Relaxed surfaces of PtAu5 (C2/m)

Miller indices refer to the conventional cell with roughly a = 9.7 Å, b = 2.9 Å, c = 8.3 Å, beta = 115.3°. A slab's termination, or an adsorbate's site, needn't be the most stable one. Unless it was free, the lattice is the bulk crystal's, which may come from another functional.

A (11-2) slab (20 Au and 4 Pt atoms), relaxed in RPBE:
24
Lattice="5.0896 0 0 -0.0597 8.7764 0 0 0 21.5227" pbc="T T F"
Au 3.324 5.784 7.047
Au 3.325 2.849 7.055
Au 0.785 4.295 7.067
Au 0.785 7.308 7.116
Au 3.333 8.753 7.099
Pt 0.786 1.393 7.297
Au 2.481 4.339 9.53
Au 5.044 5.845 9.542
Au 2.514 7.287 9.548
Au 2.503 1.404 9.576
Au 5.025 2.874 9.58
Pt 5.004 8.717 9.591
Au 4.208 4.353 11.943
Au 1.64 5.823 11.946
Pt 4.169 7.287 11.932
Au 4.188 1.382 11.981
Au 1.662 2.888 11.993
Au 1.569 8.716 11.975
Pt 3.357 5.834 14.226
Au 0.75 7.25 14.424
Au 3.298 8.696 14.407
Au 0.819 1.444 14.475
Au 3.358 2.932 14.455
Au 0.818 4.378 14.468

A (11-2) slab with OH added as an adsorbate (40 Au, 1 H, 1 O and 8 Pt atoms), relaxed in RPBE with the first 24 atoms held:
50
Lattice="5.0299 8.7764 0 -5.1494 8.7764 0 0 0 21.5227" pbc="T T F"
Au 0.785 4.295 5.817
Au -1.766 5.784 5.797
Au -1.757 8.753 5.849
Au 3.333 8.753 5.849
Au -1.824 11.625 5.805
Au 3.265 11.625 5.805
Au 0.725 13.071 5.817
Au -1.826 14.56 5.797
Au 0.785 7.308 5.866
Au 0.725 16.084 5.866
Pt 0.786 1.393 6.047
Pt 0.726 10.169 6.047
Au -0.065 2.874 8.33
Au 2.481 4.339 8.28
Au -0.045 5.845 8.292
Au -2.575 7.287 8.298
Au 2.514 7.287 8.298
Pt -0.086 8.717 8.341
Au -2.646 10.181 8.326
Au 2.443 10.181 8.326
Au -0.124 11.65 8.33
Au 2.421 13.115 8.28
Au -0.105 14.621 8.292
Pt -0.146 17.493 8.341
Au 1.639 2.864 10.734
Au -0.899 4.335 10.676
Au 1.647 5.799 10.726
Pt 4.127 7.236 10.712
Pt -0.935 7.257 10.664
Au -3.55 8.691 10.706
Au 1.549 8.687 10.715
Au -0.981 10.141 10.718
Au 4.108 10.13 10.713
Au 1.571 11.642 10.725
Au -0.989 13.136 10.731
Au 1.548 14.576 10.679
Pt -1.771 5.802 12.956
Pt 3.302 5.808 13.126
Au -1.833 8.662 13.136
Au 3.256 8.7 13.129
Au 0.681 15.99 13.135
Au 0.778 1.398 13.21
Au 0.749 4.333 13.19
Au 0.687 7.232 13.155
Au 0.724 10.183 13.211
Au -1.826 11.62 13.174
Au 3.273 11.665 13.183
Au 0.758 13.098 13.175
O -1.763 14.475 15.138
H 2.529 6.01 15.482

A (11-2) slab with O2H added as an adsorbate (40 Au, 1 H, 2 O and 8 Pt atoms), relaxed in RPBE with the first 24 atoms held:
51
Lattice="5.0299 8.7764 0 -5.1494 8.7764 0 0 0 21.5227" pbc="T T F"
Au 0.785 4.295 5.817
Au -1.766 5.784 5.797
Au -1.757 8.753 5.849
Au 3.333 8.753 5.849
Au -1.824 11.625 5.805
Au 3.265 11.625 5.805
Au 0.725 13.071 5.817
Au -1.826 14.56 5.797
Au 0.785 7.308 5.866
Au 0.725 16.084 5.866
Pt 0.786 1.393 6.047
Pt 0.726 10.169 6.047
Au -0.065 2.874 8.33
Au 2.481 4.339 8.28
Au -0.045 5.845 8.292
Au -2.575 7.287 8.298
Au 2.514 7.287 8.298
Pt -0.086 8.717 8.341
Au -2.646 10.181 8.326
Au 2.443 10.181 8.326
Au -0.124 11.65 8.33
Au 2.421 13.115 8.28
Au -0.105 14.621 8.292
Pt -0.146 17.493 8.341
Au 1.637 2.87 10.731
Au -0.902 4.341 10.675
Au 1.648 5.805 10.742
Pt 4.123 7.245 10.719
Pt -0.941 7.263 10.663
Au -3.552 8.699 10.707
Au 1.545 8.693 10.714
Au -0.983 10.147 10.717
Au 4.109 10.14 10.711
Au 1.57 11.649 10.723
Au -0.989 13.139 10.724
Au 1.545 14.583 10.678
Pt -1.778 5.81 12.953
Au 0.677 7.244 13.146
Au -1.842 8.675 13.134
Au 3.251 8.712 13.119
Au 0.675 16.006 13.136
Au 0.772 1.414 13.215
Au 0.741 4.34 13.188
Pt 3.304 5.817 13.155
Au 0.713 10.196 13.206
Au -1.837 11.641 13.178
Au 3.258 11.678 13.182
Au 0.742 13.112 13.17
O -1.664 14.465 15.174
O 2.494 6.438 15.907
H 1.815 5.75 16.077
